Relaxed structures: Cs3VO2S2

Films of Cs3VO2S2 with (100) faces were cut to different thicknesses. Each has the bulk's composition, and bare surfaces. Indices refer to the conventional cell of the ordered crystal (Imm2). The in-plane lattice was held at the bulk's, and all atoms relaxed.

The (100) surface of Cs3VO2S2 (Imm2), 6.5 Å film, relaxed in PBEsol:
16
Lattice="10.4832 0 0 0 7.4502 0 0 0 19.0506" pbc="T T F"
Cs 5.242 3.463 7.701
Cs 2.444 7.434 7.773
Cs 8.039 7.434 7.773
S 1.862 3.838 8.01
S 8.621 3.838 8.01
O 5.242 0.642 8.52
O 0 6.298 8.674
V 0 4.629 8.868
V 5.242 0.904 10.182
O 5.242 2.573 10.377
O 0 4.367 10.531
S 3.379 0.113 11.041
S 7.104 0.113 11.041
Cs 2.798 3.709 11.278
Cs 7.686 3.709 11.278
Cs 0 7.188 11.349

The (100) surface of Cs3VO2S2 (Imm2), 9.8 Å film, relaxed in PBEsol:
24
Lattice="10.4832 0 0 0 7.4502 0 0 0 22.3125" pbc="T T F"
S 1.943 3.905 7.475
S 8.541 3.905 7.475
Cs 2.433 0.252 7.808
Cs 8.05 0.252 7.808
V 0 4.65 8.231
O 0 6.342 8.201
Cs 5.242 4.291 8.603
O 5.242 1.628 9.791
O 0 4.224 9.831
V 5.242 0.664 11.156
Cs 2.304 3.352 11.156
Cs 8.179 3.352 11.156
Cs 0 6.746 11.156
S 3.44 6.82 11.156
S 7.043 6.82 11.156
O 5.242 1.628 12.522
O 0 4.224 12.481
Cs 5.242 4.291 13.709
V 0 4.65 14.081
O 0 6.342 14.112
Cs 2.433 0.252 14.504
Cs 8.05 0.252 14.504
S 1.943 3.905 14.837
S 8.541 3.905 14.837

The (100) surface of Cs3VO2S2 (Imm2), 9.8 Å film, relaxed in r2SCAN:
24
Lattice="10.5471 0 0 0 7.1512 0 0 0 22.3125" pbc="T T F"
S 1.942 3.779 7.343
S 8.605 3.779 7.343
Cs 2.469 0.265 7.642
Cs 8.078 0.265 7.642
V 0 4.446 8.182
O 0 6.13 8.217
Cs 5.274 4.252 8.59
O 5.274 1.58 9.791
O 0 3.94 9.759
V 5.274 0.619 11.156
Cs 2.339 3.09 11.156
Cs 8.208 3.09 11.156
Cs 0 6.535 11.156
S 3.469 6.485 11.156
S 7.079 6.485 11.156
O 5.274 1.58 12.522
O 0 3.94 12.554
Cs 5.274 4.252 13.723
V 0 4.446 14.13
O 0 6.13 14.096
Cs 2.469 0.265 14.671
Cs 8.078 0.265 14.671
S 1.942 3.779 14.97
S 8.605 3.779 14.97

The (100) surface of Cs3VO2S2 (Imm2), 13.0 Å film, relaxed in PBEsol:
32
Lattice="10.4832 0 0 0 7.4502 0 0 0 25.5744" pbc="T T F"
Cs 2.435 0.142 7.701
Cs 8.048 0.142 7.701
S 1.873 3.984 7.74
S 8.61 3.984 7.74
Cs 5.242 3.795 8.138
O 5.242 0.864 8.622
V 0 4.725 8.612
O 0 6.405 8.574
O 0 4.313 10.242
V 5.242 0.867 10.296
O 5.242 2.477 10.773
S 3.381 7.375 11.006
S 7.102 7.375 11.006
Cs 2.511 3.474 11.151
Cs 7.972 3.474 11.151
Cs 0 6.857 11.475
Cs 5.242 3.132 14.1
Cs 2.73 7.199 14.423
Cs 7.753 7.199 14.423
S 1.86 3.65 14.568
S 8.623 3.65 14.568
O 0 6.202 14.801
O 5.242 0.588 15.333
V 0 4.592 15.279
V 5.242 1 16.962
O 5.242 2.68 17
O 0 4.589 16.952
Cs 0 0.07 17.437
S 3.368 0.259 17.835
S 7.115 0.259 17.835
Cs 2.806 3.867 17.873
Cs 7.677 3.867 17.873

The (100) surface of Cs3VO2S2 (Imm2), 13.0 Å film, relaxed in r2SCAN:
32
Lattice="10.5471 0 0 0 7.1512 0 0 0 25.5744" pbc="T T F"
Cs 2.465 0.253 7.502
Cs 8.082 0.253 7.502
S 1.875 3.797 7.699
S 8.672 3.797 7.699
O 0 6.231 8.488
Cs 5.274 4.116 8.571
V 0 4.56 8.569
O 5.274 0.91 8.657
O 0 4.177 10.206
V 5.274 0.712 10.311
S 3.439 6.771 10.88
S 7.109 6.771 10.88
O 5.274 2.237 11.01
Cs 2.459 3.231 11.197
Cs 8.089 3.231 11.197
Cs 0 6.788 11.406
Cs 5.274 3.213 14.168
Cs 2.815 6.806 14.377
Cs 7.732 6.806 14.377
O 0 5.812 14.564
S 1.835 3.195 14.695
S 8.712 3.195 14.695
V 0 4.288 15.263
O 5.274 0.601 15.368
O 0 4.485 16.917
Cs 0 0.54 17.004
V 5.274 0.984 17.006
O 5.274 2.656 17.087
S 3.399 0.222 17.875
S 7.149 0.222 17.875
Cs 2.808 3.829 18.072
Cs 7.739 3.829 18.072

The (100) surface of Cs3VO2S2 (Imm2), 16.3 Å film, relaxed in PBEsol:
40
Lattice="10.4832 0 0 0 7.4502 0 0 0 28.8363" pbc="T T F"
Cs 2.273 0.478 7.388
Cs 8.21 0.478 7.388
S 1.906 4.126 7.559
S 8.577 4.126 7.559
O 0 6.6 8.216
V 0 4.912 8.345
Cs 5.242 4.733 8.913
O 0 4.578 9.975
S 3.412 7.289 10.524
S 7.071 7.289 10.524
O 5.242 2.447 11.067
Cs 2.325 3.576 11.151
Cs 8.158 3.576 11.151
Cs 0 7.173 11.176
V 5.242 0.788 11.326
O 5.242 0.515 12.964
O 0 4.988 13.059
S 1.824 2.77 14.418
S 8.659 2.77 14.418
Cs 5.242 2.95 14.418
V 0 4.027 14.418
Cs 2.903 6.972 14.418
Cs 7.58 6.972 14.418
O 0 4.988 15.778
O 5.242 0.515 15.872
V 5.242 0.788 17.511
Cs 2.325 3.576 17.685
Cs 8.158 3.576 17.685
Cs 0 7.173 17.66
O 5.242 2.447 17.77
S 3.412 7.289 18.312
S 7.071 7.289 18.312
O 0 4.578 18.861
Cs 5.242 4.733 19.923
V 0 4.912 20.491
O 0 6.6 20.621
S 1.906 4.126 21.278
S 8.577 4.126 21.278
Cs 2.273 0.478 21.449
Cs 8.21 0.478 21.449

The (100) surface of Cs3VO2S2 (Imm2), 16.3 Å film, relaxed in r2SCAN:
40
Lattice="10.5471 0 0 0 7.1512 0 0 0 28.8363" pbc="T T F"
Cs 2.328 0.454 7.122
Cs 8.22 0.454 7.122
S 1.91 3.979 7.369
S 8.637 3.979 7.369
O 0 6.401 8.105
V 0 4.723 8.212
Cs 5.274 4.437 8.75
O 0 4.358 9.832
S 3.438 7.03 10.388
S 7.109 7.03 10.388
Cs 2.37 3.488 11.106
Cs 8.177 3.488 11.106
Cs 0 7.057 11.082
O 5.274 2.391 11.184
V 5.274 0.718 11.301
O 5.274 0.307 12.908
O 0 4.858 13.061
S 1.825 2.641 14.418
S 8.722 2.641 14.418
Cs 5.274 2.804 14.418
V 0 3.893 14.418
Cs 2.864 6.515 14.418
Cs 7.683 6.515 14.418
O 0 4.858 15.775
O 5.274 0.307 15.929
V 5.274 0.718 17.536
O 5.274 2.391 17.653
Cs 2.37 3.488 17.73
Cs 8.177 3.488 17.73
Cs 0 7.057 17.755
S 3.438 7.03 18.448
S 7.109 7.03 18.448
O 0 4.358 19.004
Cs 5.274 4.437 20.086
V 0 4.723 20.625
O 0 6.401 20.732
S 1.91 3.979 21.468
S 8.637 3.979 21.468
Cs 2.328 0.454 21.714
Cs 8.22 0.454 21.714
